Relaxed structures: RuAl(110) on HfO2(001) (tetragonal zirconia structure)

The metal film is strained to fit the substrate, and the learned potential PET-MAD placed it. DFT then relaxed the substrate's upper half and the film's two nearest planes, with the rest of the film rigid.

The substrate's slab alone (24 Hf and 48 O atoms), relaxed in r2SCAN+rVV10:
72
Lattice="3.5686 3.5686 0 -10.7058 10.7058 0 0 0 29.0129" pbc="T T F"
O -1.844 3.571 5.5
O 1.724 3.571 5.5
O -5.413 7.14 5.5
O -1.844 7.14 5.5
O -8.982 10.708 5.5
O -5.413 10.708 5.5
Hf -0.062 3.571 6.439
Hf 3.506 3.571 6.439
Hf -3.631 7.139 6.439
Hf -0.062 7.139 6.439
Hf -7.2 10.708 6.439
Hf -3.631 10.708 6.439
O -0.059 1.786 7.373
O -3.628 5.355 7.373
O -0.059 5.355 7.373
O -7.197 8.924 7.373
O -3.628 8.924 7.373
O -7.197 12.492 7.373
O -1.828 3.57 8.092
O 1.741 3.57 8.092
O -5.396 7.139 8.092
O -1.828 7.139 8.092
O -8.965 10.707 8.092
O -5.396 10.707 8.092
Hf -1.78 1.786 9.068
Hf 1.788 1.786 9.068
Hf -5.349 5.355 9.068
Hf -1.78 5.355 9.068
Hf -8.918 8.923 9.068
Hf -5.349 8.923 9.068
O 0 1.784 10.091
O -3.569 5.353 10.091
O 0 5.353 10.091
O -7.137 8.921 10.091
O -3.569 8.921 10.091
O -7.137 12.49 10.091
O -1.783 3.558 10.716
O 1.787 3.572 10.714
O -5.351 7.127 10.714
O -1.779 7.144 10.716
O -8.919 10.7 10.717
O -5.35 10.705 10.718
Hf 0.003 3.557 11.697
Hf -3.565 7.13 11.695
Hf 0.004 7.129 11.711
Hf -7.134 10.695 11.706
Hf -3.565 10.69 11.706
Hf -7.135 14.268 11.704
O 0.039 1.778 12.668
O -0.049 5.336 12.667
O -3.503 5.355 12.663
O -7.12 8.907 12.664
O -3.604 8.908 12.67
O -7.147 12.485 12.666
O -1.802 3.533 13.403
O 1.789 3.576 13.399
O -5.363 7.106 13.401
O -1.764 7.157 13.406
O -8.912 10.689 13.407
O -5.368 10.702 13.408
Hf 1.775 1.779 14.319
Hf -1.795 5.344 14.303
Hf -5.37 8.906 14.32
Hf -5.368 12.48 14.338
Hf 1.774 5.341 14.353
Hf -1.8 8.915 14.359
O -0.001 1.771 15.267
O -3.571 5.348 15.27
O -0.016 5.342 15.273
O -7.149 8.893 15.264
O -3.595 8.914 15.273
O -7.15 12.498 15.267

The substrate's slab alone (24 Hf and 48 O atoms), relaxed in r2SCAN+rVV10:
72
Lattice="3.5686 3.5686 0 -10.7058 10.7058 0 0 0 29.0129" pbc="T T F"
O -1.844 3.571 5.5
O 1.724 3.571 5.5
O -5.413 7.14 5.5
O -1.844 7.14 5.5
O -8.982 10.708 5.5
O -5.413 10.708 5.5
Hf -0.062 3.571 6.439
Hf 3.506 3.571 6.439
Hf -3.631 7.139 6.439
Hf -0.062 7.139 6.439
Hf -7.2 10.708 6.439
Hf -3.631 10.708 6.439
O -0.059 1.786 7.373
O -3.628 5.355 7.373
O -0.059 5.355 7.373
O -7.197 8.924 7.373
O -3.628 8.924 7.373
O -7.197 12.492 7.373
O -1.828 3.57 8.092
O 1.741 3.57 8.092
O -5.396 7.139 8.092
O -1.828 7.139 8.092
O -8.965 10.707 8.092
O -5.396 10.707 8.092
Hf -1.78 1.786 9.068
Hf 1.788 1.786 9.068
Hf -5.349 5.355 9.068
Hf -1.78 5.355 9.068
Hf -8.918 8.923 9.068
Hf -5.349 8.923 9.068
O 0 1.784 10.091
O -3.569 5.353 10.091
O 0 5.353 10.091
O -7.137 8.921 10.091
O -3.569 8.921 10.091
O -7.137 12.49 10.091
O -1.785 3.568 10.707
O 1.784 3.568 10.707
O -5.353 7.136 10.707
O -1.785 7.136 10.707
O -8.922 10.705 10.707
O -5.353 10.705 10.707
Hf 0.002 3.564 11.695
Hf -3.566 7.133 11.695
Hf 0.002 7.133 11.695
Hf -7.135 10.701 11.695
Hf -3.566 10.701 11.695
Hf -7.135 14.27 11.695
O -0.025 1.78 12.658
O -3.594 5.348 12.658
O -0.025 5.348 12.658
O -7.162 8.917 12.658
O -3.594 8.917 12.658
O -7.162 12.486 12.658
O -1.825 3.564 13.403
O 1.744 3.564 13.403
O -5.393 7.132 13.403
O -1.825 7.132 13.403
O -8.962 10.701 13.403
O -5.393 10.701 13.403
Hf 1.733 1.779 14.329
Hf -1.835 5.348 14.329
Hf 1.733 5.348 14.329
Hf -5.404 8.917 14.329
Hf -1.835 8.917 14.329
Hf -5.404 12.485 14.329
O -0.048 1.779 15.264
O -3.617 5.348 15.264
O -0.048 5.348 15.264
O -7.185 8.917 15.264
O -3.616 8.917 15.264
O -7.185 12.485 15.264

The strained film alone (24 Al and 24 Ru atoms), relaxed in r2SCAN+rVV10:
48
Lattice="3.5686 3.5686 0 -10.7058 10.7058 0 0 0 29.0129" pbc="T T F"
Ru -1.229 1.432 17.475
Al 0.555 3.217 17.495
Al -2.419 3.812 17.495
Ru -0.634 5.596 17.475
Ru -3.608 6.19 17.475
Ru -6.582 6.785 17.475
Al -1.824 7.975 17.495
Al -4.798 8.57 17.495
Al -7.772 9.164 17.495
Ru -5.987 10.948 17.475
Ru -8.961 11.543 17.475
Al -7.177 13.328 17.495
Al 0.257 1.134 19.556
Ru 2.042 2.918 19.563
Ru -0.932 3.513 19.563
Ru -3.906 4.108 19.563
Al 0.852 5.297 19.556
Al -2.122 5.892 19.556
Al -5.096 6.487 19.556
Ru -3.311 8.271 19.563
Ru -6.285 8.866 19.563
Ru -9.259 9.461 19.563
Al -4.501 10.65 19.556
Al -7.475 11.245 19.556
Ru -1.23 1.432 21.63
Al 0.555 3.216 21.63
Al -2.419 3.811 21.63
Ru -0.635 5.595 21.63
Ru -3.609 6.19 21.63
Ru -6.582 6.785 21.63
Al -1.824 7.974 21.63
Al -4.798 8.569 21.63
Al -7.772 9.164 21.63
Ru -5.988 10.948 21.63
Ru -8.961 11.543 21.63
Al -7.177 13.327 21.63
Al 0.257 1.134 23.735
Ru 2.042 2.918 23.735
Ru -0.932 3.513 23.735
Ru -3.906 4.108 23.735
Al 0.852 5.298 23.735
Al -2.122 5.892 23.735
Al -5.096 6.487 23.735
Ru -3.311 8.271 23.735
Ru -6.285 8.866 23.735
Ru -9.259 9.461 23.735
Al -4.501 10.65 23.735
Al -7.475 11.245 23.735
